Relaxed point defects in CdHgTe2 (P42/m)

Each is one defect in a periodic cell, named by the atoms that it adds and removes. Nearby atoms may have rearranged, and its site needn't be the most stable one. Unless it was free, the lattice is the bulk crystal's, which may come from another functional.

Sb in place of one Te atom (Cd12Hg12SbTe23, charge -1), loosely relaxed in r2SCAN+rVV10:
48
Lattice="-6.3854 6.3854 6.8901 -6.3854 -6.3854 6.8901 12.7708 0 6.8901" pbc="T T T"
Cd -0.045 0.041 1.559
Hg 2.85 0.525 2.473
Te -1.322 1.875 3.427
Hg -3.198 -0.003 3.46
Cd 0.171 -0.007 5.051
Cd 6.12 -0.088 5.154
Sb -4.341 -4.977 6.715
Te 8.16 1.242 6.828
Te 2.016 1.319 6.832
Hg 0.091 -3.122 6.871
Te -1.781 -1.239 6.856
Te -4.497 1.321 6.921
Hg 0.13 3.183 6.887
Hg -6.246 -3.131 7.003
Te 4.405 -1.44 6.986
Hg -6.455 3.124 7.013
Cd 0.13 0.034 8.595
Cd 6.328 -0.046 8.636
Cd -6.42 0.018 8.681
Te -4.9 4.598 10.203
Hg -3.132 -0.039 10.308
Te -1.277 1.859 10.349
Te 1.277 4.488 10.347
Te -1.378 -4.465 10.396
Te -5.021 -1.901 10.372
Te 1.353 -1.901 10.37
Te 7.705 -1.895 10.37
Hg 3.202 0.009 10.419
Te -7.664 1.938 10.428
Te 5.08 1.892 10.386
Te 5.08 -4.572 10.488
Hg -9.611 0.105 10.567
Cd -6.323 0.001 12.098
Cd -0.002 -0.039 12.112
Cd 6.356 -0.036 12.128
Hg -0.058 -3.227 13.806
Te -8.191 -1.381 13.809
Te -4.453 1.348 13.815
Te 1.89 1.306 13.829
Te 4.358 4.92 13.835
Te -1.883 -1.299 13.897
Te 4.49 -1.343 13.883
Hg -0.044 3.127 13.864
Cd 0.068 -0.024 15.629
Cd -6.385 0.09 15.567
Te 1.398 -1.911 17.309
Hg -3.207 -0.042 17.323
Cd 0.007 -0.101 19.14

Sb in place of one Te atom (Cd12Hg12SbTe23, charge +1), relaxed in r2SCAN+rVV10:
48
Lattice="-6.3854 6.3854 6.8901 -6.3854 -6.3854 6.8901 12.7708 0 6.8901" pbc="T T T"
Cd -0.352 0.142 1.348
Hg 3.209 0.297 3.152
Te -1.397 1.984 3.342
Cd 0.01 0.104 5.007
Cd 6.338 0.02 5.12
Sb -5.289 -5.175 5.802
Hg 0.222 -3.058 6.786
Te -1.784 -1.308 6.784
Te 1.886 1.42 6.755
Te 8.299 1.351 6.811
Te 4.437 -1.203 6.885
Hg 0.009 3.3 6.91
Te -4.542 1.372 6.963
Hg -6.707 2.835 7.673
Cd 0.075 0.068 8.533
Cd 6.366 0.105 8.589
Cd -6.274 -0.209 8.71
Te -5.08 4.833 9.922
Hg -3.073 -0.075 10.183
Te -1.194 -4.342 10.292
Te 1.392 -1.784 10.318
Te -1.327 1.919 10.27
Te 5.086 2.025 10.349
Te 1.381 4.529 10.322
Te -4.888 -2.02 10.361
Te 7.615 -1.768 10.373
Hg 9.47 0.132 10.388
Hg 3.173 0.182 10.359
Hg -9.497 0.038 10.489
Te -7.573 1.902 10.497
Te 5.424 -4.79 10.741
Cd -6.057 -0.022 12.091
Cd -0.078 0.019 12.05
Cd 6.295 0.105 12.144
Cd 6.258 4.912 12.188
Hg 0.017 -3.167 13.697
Te -4.235 1.488 13.724
Te -8.11 -1.063 13.824
Te 1.776 1.38 13.8
Hg -0.129 3.237 13.778
Hg 5.964 -3.263 13.873
Te -1.882 -1.313 13.888
Te 4.366 -1.109 13.945
Te 4.11 4.661 13.982
Cd -6.059 0.214 15.519
Cd 0.124 -0.135 15.552
Te 1.636 -2.081 17.046
Hg -2.882 -0.341 17.843

Sb in place of one Te atom (Cd12Hg12SbTe23, atomic moments summing to 0.5 μB), relaxed in r2SCAN+rVV10:
48
Lattice="-6.3854 6.3854 6.8901 -6.3854 -6.3854 6.8901 12.7708 0 6.8901" pbc="T T T"
Cd -0.018 0.022 1.511
Hg 3.155 0.035 3.158
Te -1.312 1.868 3.322
Cd 0.023 -0.024 5.039
Cd 6.283 -0.02 5.129
Sb -4.381 -5.039 6.787
Hg 0.034 -3.193 6.805
Hg -6.272 -3.148 6.782
Te -1.848 -1.317 6.832
Te 1.935 1.283 6.775
Te 8.239 1.303 6.82
Hg 0.081 3.183 6.833
Te 4.459 -1.372 6.893
Te -4.544 1.323 6.888
Cd -6.443 -0.021 8.638
Cd 0.067 0.005 8.572
Cd 6.373 -0.022 8.589
Te -5.068 4.498 10.133
Hg -3.184 0 10.249
Te -1.352 -4.481 10.252
Te -5.032 -1.911 10.311
Te 7.72 -1.903 10.324
Hg 9.601 -0.03 10.265
Te -1.301 1.871 10.31
Te 5.065 1.892 10.316
Te 1.325 4.5 10.321
Te 1.338 -1.893 10.36
Hg 3.195 0.006 10.376
Te -7.638 1.951 10.387
Te 5.057 -4.483 10.489
Hg -9.59 0.174 10.706
Cd -6.308 -0.011 12.05
Cd 0.006 -0.002 12.097
Cd 6.332 -0.043 12.063
Te -4.418 1.364 13.736
Hg -0.005 -3.185 13.806
Te 4.474 -1.355 13.822
Te -8.211 -1.349 13.765
Te 1.916 1.334 13.825
Hg 0.003 3.18 13.777
Te -1.847 -1.276 13.909
Hg 6.265 3.114 13.877
Te 4.278 4.89 13.891
Cd -6.31 0.04 15.459
Cd 0.072 0.052 15.633
Hg -3.202 0.006 17.369
Te 1.364 -1.777 17.465
Cd -0.232 -0.071 19.154
